Relaxed surfaces of Ti3Ir (Pm-3n)

Miller indices refer to the conventional cell with roughly a = 4.9 Å. A slab's termination, or an adsorbate's site, needn't be the most stable one. Unless it was free, the lattice is the bulk crystal's, which may come from another functional.

A (100) slab (6 Ir and 18 Ti atoms), relaxed in PBEsol with the first 8 atoms held:
24
Lattice="4.9554 0 0 0 4.9554 0 0 0 28.3274" pbc="T T F"
Ti 0 2.478 12.305
Ti 1.239 0 13.544
Ti 3.717 0 13.544
Ir 2.478 2.478 13.544
Ti 0 2.478 14.783
Ir 0 0 16.022
Ti 2.478 1.239 16.022
Ti 2.478 3.717 16.022
Ti 0 2.478 7.397
Ir 2.478 2.478 8.6
Ti 1.231 0 8.687
Ti 3.724 0 8.687
Ti 0 2.478 9.786
Ir 0 0 11.084
Ti 2.478 1.242 11.099
Ti 2.478 3.713 11.099
Ti 0 2.478 17.305
Ti 1.231 0 18.474
Ti 3.724 0 18.474
Ir 2.478 2.478 18.512
Ti 0 2.478 19.911
Ir 0 0 20.805
Ti 2.478 1.165 20.848
Ti 2.478 3.79 20.848

A (100) slab (12 Ir and 36 Ti atoms), relaxed in PBEsol:
48
Lattice="4.9554 0 0 0 9.9108 0 0 0 29.5662" pbc="T T F"
Ti 0 6.17 7.616
Ir 2.478 7.433 7.619
Ti 0 8.697 7.616
Ti 2.478 5.068 8.535
Ti 2.478 9.798 8.535
Ir 0 0.008 9.788
Ir 0 4.947 9.788
Ti 1.235 2.478 9.851
Ti 3.721 2.478 9.851
Ti 1.245 7.433 9.939
Ti 3.711 7.433 9.939
Ti 2.478 0.049 11.008
Ti 2.478 4.907 11.008
Ti 0 1.247 12.276
Ir 2.478 2.478 12.279
Ti 0 3.709 12.276
Ir 2.478 7.433 12.348
Ti 0 6.185 12.379
Ti 0 8.681 12.379
Ti 2.478 4.978 13.535
Ti 2.478 9.889 13.535
Ti 1.24 2.478 14.732
Ti 3.716 2.478 14.732
Ir 0 0 14.783
Ir 0 4.955 14.783
Ti 1.24 7.433 14.834
Ti 3.716 7.433 14.834
Ti 2.478 0.022 16.031
Ti 2.478 4.933 16.031
Ti 0 1.23 17.187
Ir 2.478 2.478 17.218
Ti 0 3.726 17.187
Ti 0 6.202 17.29
Ir 2.478 7.433 17.287
Ti 0 8.664 17.29
Ti 2.478 5.004 18.558
Ti 2.478 9.862 18.558
Ti 1.245 2.478 19.627
Ti 3.711 2.478 19.627
Ti 1.235 7.433 19.715
Ti 3.721 7.433 19.715
Ir 0 4.964 19.778
Ir 0 9.903 19.778
Ti 2.478 0.113 21.031
Ti 2.478 4.843 21.031
Ti 0 1.214 21.95
Ir 2.478 2.478 21.948
Ti 0 3.741 21.95

A (111) slab (16 Ir and 48 Ti atoms), relaxed in PBEsol:
64
Lattice="7.008 0 0 0 12.1382 0 0 0 26.144" pbc="T T F"
Ir 6.991 12.131 7.76
Ti 4.267 0.09 8.104
Ti 1.431 2.278 8.077
Ti 1.242 9.747 8.093
Ti 4.702 3.373 8.151
Ti 0.654 6.319 8.151
Ti 5.223 8.446 8.185
Ir 6.979 4.064 8.934
Ir 3.508 10.073 9.001
Ti 1.762 0.109 9.549
Ti 2.696 4.5 9.467
Ti 5.195 6.154 9.49
Ti 2.508 7.544 9.516
Ti 6.068 1.415 9.564
Ti 6.262 10.596 9.609
Ir 3.512 2.015 10.088
Ir 6.995 8.091 10.147
Ti 5.241 4.081 10.94
Ti 0.916 5.551 10.949
Ti 0.848 2.52 10.964
Ti 4.356 8.555 10.988
Ti 1.753 10.144 11.003
Ti 4.392 11.6 11.004
Ir 3.499 6.07 11.619
Ir 0.004 12.137 11.708
Ti 2.655 0.544 12.346
Ti 5.212 2.035 12.332
Ti 2.64 3.496 12.311
Ti 6.16 6.606 12.344
Ti 1.701 8.097 12.372
Ti 6.15 9.558 12.399
Ir 7.001 4.056 13.052
Ir 3.511 10.105 13.092
Ti 4.362 4.603 13.745
Ti 0.849 1.479 13.798
Ti 1.803 6.064 13.772
Ti 4.352 7.555 13.8
Ti 0.864 10.665 13.833
Ti 5.3 12.126 13.812
Ir 3.5 2.025 14.436
Ir 0.005 8.091 14.525
Ti 6.12 2.562 15.14
Ti 1.751 4.018 15.141
Ti 6.156 5.606 15.156
Ti 2.588 8.611 15.195
Ti 5.271 10.081 15.204
Ti 2.656 11.641 15.18
Ir 3.517 6.071 15.997
Ir 7 0.008 16.056
Ti 4.25 3.565 16.535
Ti 4.444 0.608 16.58
Ti 1.742 1.914 16.595
Ti 0.996 6.618 16.628
Ti 5.317 8.007 16.654
Ti 0.808 9.662 16.677
Ir 7.004 4.088 17.143
Ir 3.533 10.097 17.21
Ti 6.245 1.933 18.04
Ti 5.289 5.715 17.959
Ti 2.85 7.842 17.993
Ti 5.81 10.788 17.993
Ti 2.262 4.414 18.051
Ti 2.073 11.883 18.067
Ir 3.521 2.03 18.384

A (110) slab (12 Ir and 36 Ti atoms), relaxed in PBEsol:
48
Lattice="7.008 0 0 0 9.9108 0 0 0 25.212" pbc="T T F"
Ti 5.071 6.066 7.741
Ti 5.071 8.8 7.741
Ti 1.061 4.958 8.304
Ti 2.471 7.433 8.258
Ti 1.061 9.908 8.304
Ti 2.443 2.478 8.374
Ir 6.982 7.433 9.047
Ir 3.424 0.019 9.168
Ir 0.112 2.478 9.162
Ir 3.424 4.936 9.168
Ti 4.407 2.478 9.836
Ti 6.203 4.959 9.977
Ti 4.306 7.433 10.03
Ti 6.203 9.907 9.977
Ti 1.779 1.244 10.899
Ti 1.779 3.711 10.899
Ti 1.712 6.201 10.882
Ti 1.712 8.665 10.882
Ti 4.393 0.025 11.734
Ti 6.139 2.478 11.696
Ti 4.393 4.93 11.734
Ti 6.117 7.433 11.743
Ir 0 0 12.606
Ir 3.542 2.478 12.605
Ir 0 4.955 12.606
Ir 3.466 7.433 12.607
Ti 0.891 2.478 13.469
Ti 2.615 4.981 13.478
Ti 0.869 7.433 13.516
Ti 2.615 9.886 13.478
Ti 5.296 1.246 14.33
Ti 5.296 3.71 14.33
Ti 5.229 6.2 14.313
Ti 5.229 8.666 14.313
Ti 0.805 0.003 15.235
Ti 2.702 2.478 15.182
Ti 0.805 4.952 15.235
Ti 2.601 7.433 15.376
Ir 3.584 4.975 16.044
Ir 6.896 7.433 16.05
Ir 3.584 9.892 16.044
Ir 0.026 2.478 16.165
Ti 4.565 7.433 16.838
Ti 5.947 0.003 16.908
Ti 5.947 4.952 16.908
Ti 4.537 2.478 16.954
Ti 1.937 1.11 17.471
Ti 1.937 3.845 17.471

A (210) slab (20 Ir and 60 Ti atoms), relaxed in PBEsol:
80
Lattice="9.9108 0 0 0 11.0806 0 0 0 25.7806" pbc="T T F"
Ir 0 10.97 7.653
Ti 0 4.524 8.022
Ti 4.955 4.504 8.038
Ti 2.352 0.605 8.26
Ti 7.559 0.605 8.26
Ti 2.485 5.836 8.462
Ti 7.426 5.836 8.462
Ir 2.468 3.303 8.552
Ir 7.443 3.303 8.552
Ti 1.202 8.81 8.641
Ti 8.708 8.81 8.641
Ti 3.711 8.812 8.71
Ti 6.2 8.812 8.71
Ti 0 2.259 9.072
Ti 4.955 2.29 9.056
Ir 0 6.554 9.524
Ir 4.955 6.576 9.528
Ti 0 0.009 10.121
Ti 4.955 0.046 10.121
Ti 2.481 1.572 10.645
Ti 7.43 1.572 10.645
Ti 1.238 4.377 10.714
Ti 3.717 4.387 10.717
Ti 6.194 4.387 10.717
Ti 8.673 4.377 10.714
Ti 2.471 7.071 10.652
Ti 7.44 7.071 10.652
Ir 2.483 9.962 10.686
Ir 7.428 9.962 10.686
Ti 0 8.864 11.301
Ti 4.955 8.887 11.292
Ir 0 2.189 11.808
Ir 4.955 2.19 11.786
Ti 0 6.627 12.293
Ti 4.955 6.623 12.305
Ti 3.707 0.003 12.903
Ti 6.204 0.003 12.903
Ti 2.479 2.725 12.922
Ti 7.432 2.725 12.922
Ir 2.478 5.54 12.89
Ir 7.433 5.54 12.89
Ti 2.476 8.356 12.859
Ti 7.435 8.356 12.859
Ti 1.249 11.078 12.878
Ti 8.662 11.078 12.878
Ti 0 4.457 13.476
Ti 4.955 4.454 13.488
Ir 0 8.891 13.994
Ir 4.955 8.892 13.973
Ti 0 2.194 14.489
Ti 4.955 2.217 14.479
Ir 2.473 1.119 15.095
Ir 7.438 1.119 15.095
Ti 2.485 4.009 15.129
Ti 7.426 4.009 15.129
Ti 1.238 6.694 15.063
Ti 3.718 6.704 15.067
Ti 6.193 6.704 15.067
Ti 8.673 6.694 15.063
Ti 2.474 9.508 15.136
Ti 7.437 9.508 15.136
Ti 0 11.034 15.66
Ti 4.955 11.071 15.66
Ir 0 4.505 16.252
Ir 4.955 4.526 16.256
Ti 0 8.79 16.724
Ti 4.955 8.822 16.709
Ti 1.245 2.269 17.071
Ti 3.753 2.271 17.14
Ti 6.158 2.271 17.14
Ti 8.666 2.269 17.071
Ir 2.488 7.778 17.229
Ir 7.423 7.778 17.229
Ti 2.471 5.245 17.318
Ti 7.44 5.245 17.318
Ti 2.604 10.476 17.52
Ti 7.307 10.476 17.52
Ti 0 6.577 17.742
Ti 4.955 6.557 17.759
Ir 4.955 0.11 18.128

A (211) slab (12 Ir and 36 Ti atoms), relaxed in PBEsol:
48
Lattice="7.008 0 0 0 8.583 0 0 0 25.8267" pbc="T T F"
Ti 1.574 2.224 7.444
Ti 5.434 6.515 7.444
Ti 4.971 3.365 7.781
Ti 2.037 7.657 7.781
Ir 3.684 1.206 8.047
Ir 3.324 5.497 8.047
Ti 6.358 0.796 8.425
Ti 0.65 5.087 8.425
Ti 2.584 3.54 9.514
Ti 4.424 7.831 9.514
Ir 0.03 2.837 9.805
Ir 6.978 7.129 9.805
Ti 1.755 0.567 9.89
Ti 5.253 4.858 9.89
Ti 4.386 2.103 10.423
Ti 2.622 6.394 10.423
Ti 6.169 0.747 11.422
Ti 0.839 5.039 11.422
Ti 1.711 2.103 11.911
Ir 3.5 4.272 11.928
Ti 5.297 6.394 11.911
Ir 3.508 8.563 11.928
Ti 6.158 3.539 12.388
Ti 0.85 7.83 12.388
Ti 4.354 2.183 13.438
Ti 2.654 6.475 13.438
Ir 0.004 1.45 13.899
Ti 1.793 3.619 13.916
Ir 7.004 5.742 13.899
Ti 5.215 7.911 13.916
Ti 2.665 0.683 14.405
Ti 4.343 4.975 14.405
Ti 6.126 3.619 15.403
Ti 0.882 7.911 15.403
Ti 5.259 0.864 15.936
Ti 1.749 5.155 15.936
Ir 3.474 2.885 16.021
Ir 3.534 7.176 16.021
Ti 0.92 2.182 16.313
Ti 6.088 6.474 16.313
Ti 2.854 0.635 17.401
Ti 4.154 4.927 17.401
Ir 0.18 0.225 17.78
Ir 6.828 4.516 17.78
Ti 5.541 2.357 18.046
Ti 1.467 6.648 18.046
Ti 1.93 3.498 18.383
Ti 5.078 7.79 18.383

A (321) slab (16 Ir and 48 Ti atoms), relaxed in PBEsol:
64
Lattice="8.583 0 0 2.861 10.7049 0 0 0 24.6329" pbc="T T F"
Ti 3.349 1.759 7.419
Ti 8.211 9.587 7.578
Ti 0.939 0.171 7.767
Ti 2.192 5.172 7.759
Ir 1.248 2.903 7.889
Ti 7.683 4.544 7.862
Ir 5.584 3.134 7.99
Ti 6.353 7.713 8.05
Ti 3.321 8.124 8.611
Ti 5.08 5.575 8.874
Ti 9.152 7.063 8.91
Ti 7.785 1.793 8.989
Ir 10.102 9.922 9.029
Ir 5.776 9.976 8.95
Ti 4.931 0.972 9.347
Ti 3.588 3.62 9.588
Ti 9.138 4.371 10.037
Ti 2.098 1.725 10.063
Ir 2.802 6.09 10.233
Ir 7.138 6.122 10.3
Ti 7.895 8.779 10.272
Ti 6.442 3.403 10.423
Ti 4.962 7.897 10.584
Ti 3.619 10.488 10.65
Ti 10.689 8.603 11.26
Ti 6.398 0.567 11.354
Ir 4.281 2.293 11.745
Ir 8.563 2.293 11.699
Ti 6.437 10.305 11.654
Ti 5.055 4.978 11.792
Ti 9.298 6.669 11.932
Ti 2.085 4.051 12.058
Ti 6.498 7.419 12.574
Ti 7.868 4.8 12.701
Ti 3.528 6.491 12.841
Ir 4.302 9.177 12.888
Ir 8.603 9.177 12.933
Ti 2.146 1.165 12.979
Ti 7.907 0.197 13.279
Ti 6.477 2.867 13.373
Ti 4.964 0.982 13.983
Ti 3.621 3.572 14.049
Ti 10.724 8.067 14.21
Ir 1.445 5.347 14.332
Ti 9.271 2.691 14.36
Ir 5.781 5.379 14.4
Ti 8.028 7.099 14.596
Ti 6.485 9.744 14.57
Ti 4.995 7.85 15.045
Ti 3.652 10.498 15.285
Ir 7.064 1.547 15.604
Ti 9.381 9.677 15.644
Ir 2.807 1.494 15.683
Ti 8.014 4.407 15.723
Ti 3.503 5.894 15.759
Ti 5.262 3.346 16.022
Ti 2.23 3.757 16.583
Ir 2.999 8.335 16.643
Ir 7.335 8.567 16.744
Ti 9.483 6.925 16.771
Ti 4.783 0.594 16.866
Ti 6.391 6.297 16.874
Ti 8.956 1.883 17.055
Ti 5.234 9.71 17.214

A (221) slab (28 Ir and 84 Ti atoms), relaxed in PBEsol:
112
Lattice="11.0806 0 0 -4.4322 13.2967 0 0 0 26.2626" pbc="T T F"
Ti 9.654 0.892 7.492
Ti 1.357 10.847 7.459
Ir 3.363 12.265 7.666
Ti 0.63 5.919 7.98
Ti -1.445 12.618 7.961
Ti 6.665 2.836 8.139
Ti 4.126 9.641 8.073
Ti 0.685 2.687 8.249
Ti -1.512 9.275 8.247
Ir 9.095 3.083 8.374
Ir 6.71 9.621 8.48
Ti 3.222 6.361 8.629
Ti 5.476 0.012 8.734
Ti 8.015 5.532 8.851
Ti 3.44 2.248 8.965
Ti 1.286 8.741 8.969
Ti 5.651 12.08 8.969
Ir 1.061 0.386 9.056
Ir -1.068 7.04 9.249
Ti 5.415 7.452 9.511
Ti 7.783 0.723 9.587
Ir 0.004 11.08 9.717
Ir 2.213 4.398 9.761
Ti 5.235 4.422 9.781
Ti -2.72 11.009 9.83
Ti 2.894 11.054 9.848
Ti -0.444 4.358 9.963
Ti 7.703 8.121 10.32
Ti 9.989 1.459 10.353
Ti 3.294 0.243 10.622
Ir 5.568 1.906 10.577
Ir 3.348 8.479 10.612
Ti 7.827 3.618 10.697
Ti 1.172 6.86 10.676
Ti 5.564 10.187 10.678
Ti 1.136 2.154 11.138
Ti -1.095 8.852 11.125
Ti 3.906 5.869 11.424
Ir 6.668 5.908 11.439
Ti 1.635 12.509 11.486
Ir 4.459 12.541 11.528
Ti -1.611 5.887 11.579
Ti -3.841 12.504 11.56
Ti 3.326 3.016 11.816
Ti 1.095 9.651 11.825
Ti 1.18 5.009 12.345
Ti -1.079 11.635 12.266
Ti 7.732 1.706 12.352
Ir -1.083 3.314 12.373
Ti 5.513 8.341 12.361
Ir 7.758 9.96 12.353
Ti 5.556 3.697 12.672
Ti 3.326 10.312 12.688
Ti 4.987 0.807 13.04
Ir 2.216 0.739 13.131
Ir 0 7.387 13.131
Ti 2.818 7.427 13.107
Ti 10.526 0.671 13.223
Ti 8.262 7.347 13.156
Ti 7.754 4.463 13.574
Ti 5.524 11.077 13.59
Ir 3.322 4.814 13.909
Ti 5.567 6.433 13.902
Ti -1.18 9.766 13.918
Ir 1.083 11.46 13.889
Ti 3.349 13.068 13.911
Ti 1.079 3.139 13.996
Ti -1.095 5.123 14.437
Ti -3.326 11.758 14.447
Ir 6.622 2.234 14.735
Ti 3.841 2.27 14.703
Ti 1.611 8.887 14.683
Ti 9.446 2.265 14.776
Ir 4.412 8.866 14.823
Ti 7.175 8.906 14.839
Ti 1.095 5.922 15.138
Ti -1.136 12.621 15.124
Ti 1.138 1.234 15.641
Ti 5.517 4.587 15.585
Ti -1.172 7.914 15.587
Ti 3.253 11.156 15.565
Ir 7.732 6.295 15.651
Ir 5.513 12.868 15.685
Ti 5.524 0.019 15.91
Ti 3.378 6.653 15.943
Ti 0.444 10.416 16.3
Ti 8.186 3.721 16.415
Ti 2.72 3.765 16.432
Ir -0.004 3.694 16.546
Ir -2.213 10.376 16.501
Ti 5.846 10.352 16.482
Ti 7.73 0.755 16.676
Ti 5.666 7.322 16.751
Ir 1.068 7.734 17.013
Ir 3.372 1.091 17.207
Ti 5.43 2.694 17.294
Ti -1.286 6.034 17.293
Ti -3.44 12.526 17.298
Ti 3.066 9.242 17.412
Ti 10.037 1.465 17.529
Ti 7.859 8.413 17.634
Ir 4.37 5.153 17.783
Ir 1.986 11.691 17.889
Ti 1.512 5.499 18.015
Ti -0.685 12.088 18.013
Ti 4.416 11.939 18.124
Ti 6.954 5.133 18.19
Ti 1.445 2.156 18.302
Ti -0.63 8.855 18.282
Ir 7.718 2.509 18.597
Ti 5.859 0.586 18.771
Ti 9.723 3.927 18.804

A (310) slab (28 Ir and 84 Ti atoms), relaxed in PBEsol:
112
Lattice="9.9108 0 0 0 15.6704 0 0 0 25.6693" pbc="T T F"
Ti 2.478 0.41 7.68
Ti 7.433 0.213 7.837
Ti 0.99 13.352 7.791
Ti 3.965 13.352 7.791
Ti 4.958 4.284 7.879
Ti 9.908 4.284 7.879
Ir 2.478 2.999 8.236
Ir 7.433 3.019 8.266
Ir 0.049 10.932 8.364
Ir 4.907 10.932 8.364
Ti 2.478 5.519 8.461
Ti 7.433 5.58 8.457
Ti 0.001 1.952 8.626
Ti 4.954 1.952 8.626
Ti 1.189 8.453 9.011
Ti 3.767 8.453 9.011
Ti 6.177 8.571 9.012
Ti 8.689 8.571 9.012
Ti 7.433 11.51 9.041
Ti 2.478 11.232 9.164
Ti 4.985 15.375 9.48
Ti 9.882 15.375 9.48
Ir -0.001 6.156 9.598
Ir 4.956 6.156 9.598
Ir 2.478 14.075 9.681
Ir 7.433 14.152 9.738
Ti 2.478 1.079 10.133
Ti 7.433 1.217 10.12
Ti 5.023 12.977 10.244
Ti 9.843 12.977 10.244
Ti 1.238 3.837 10.543
Ti 3.717 3.837 10.543
Ti 6.187 3.902 10.532
Ti 8.679 3.902 10.532
Ti 2.478 6.521 10.774
Ti 7.433 6.576 10.76
Ti 4.977 10.562 10.782
Ti 9.889 10.562 10.782
Ir 2.478 9.358 11.199
Ir 7.433 9.389 11.219
Ir 0.003 1.556 11.353
Ir 4.953 1.556 11.353
Ti 0.017 8.203 11.642
Ti 4.938 8.203 11.642
Ti 7.433 12.089 11.603
Ti 2.478 12.167 11.599
Ti 1.237 14.862 12.125
Ti 3.718 14.862 12.125
Ti 6.214 14.904 12.138
Ti 8.653 14.904 12.138
Ti 4.967 5.858 12.384
Ti 9.899 5.858 12.384
Ti 2.478 1.897 12.532
Ti 7.433 1.967 12.517
Ir 2.478 4.683 12.837
Ir 7.433 4.719 12.832
Ir 0 12.536 12.835
Ir 4.955 12.536 12.835
Ti 7.433 7.506 13.137
Ti 2.478 7.435 13.152
Ti 0.012 3.544 13.285
Ti 4.944 3.544 13.285
Ti 1.258 10.168 13.532
Ti 3.697 10.168 13.532
Ti 6.193 10.211 13.545
Ti 8.673 10.211 13.545
Ti 4.972 1.199 14.027
Ti 9.894 1.199 14.027
Ti 7.433 12.905 14.07
Ti 2.478 12.983 14.066
Ir 4.958 7.846 14.317
Ir 9.908 7.846 14.317
Ir 2.478 0.014 14.45
Ir 7.433 0.044 14.47
Ti 2.478 2.826 14.909
Ti 7.433 2.881 14.896
Ti 0.022 14.511 14.887
Ti 4.934 14.511 14.887
Ti 1.232 5.5 15.138
Ti 3.724 5.5 15.138
Ti 6.193 5.565 15.127
Ti 8.673 5.565 15.127
Ti 0.067 12.096 15.425
Ti 4.888 12.096 15.425
Ti 2.478 8.186 15.549
Ti 7.433 8.323 15.536
Ir 2.478 10.92 15.931
Ir 7.433 10.997 15.988
Ir 0.001 3.246 16.071
Ir 4.955 3.246 16.071
Ti 0.029 9.697 16.189
Ti 4.926 9.697 16.189
Ti 7.433 13.841 16.505
Ti 2.478 13.563 16.629
Ti 1.222 0.831 16.658
Ti 3.734 0.831 16.658
Ti 6.144 0.95 16.658
Ti 8.722 0.95 16.658
Ti 4.957 7.451 17.043
Ti 9.91 7.451 17.043
Ti 2.478 3.822 17.213
Ti 7.433 3.883 17.209
Ir 5.004 14.141 17.305
Ir 9.862 14.141 17.305
Ir 2.478 6.383 17.403
Ir 7.433 6.404 17.433
Ti 0.003 5.118 17.79
Ti 4.952 5.118 17.79
Ti 2.478 9.189 17.832
Ti 5.946 11.72 17.879
Ti 8.921 11.72 17.879
Ti 7.433 8.992 17.989
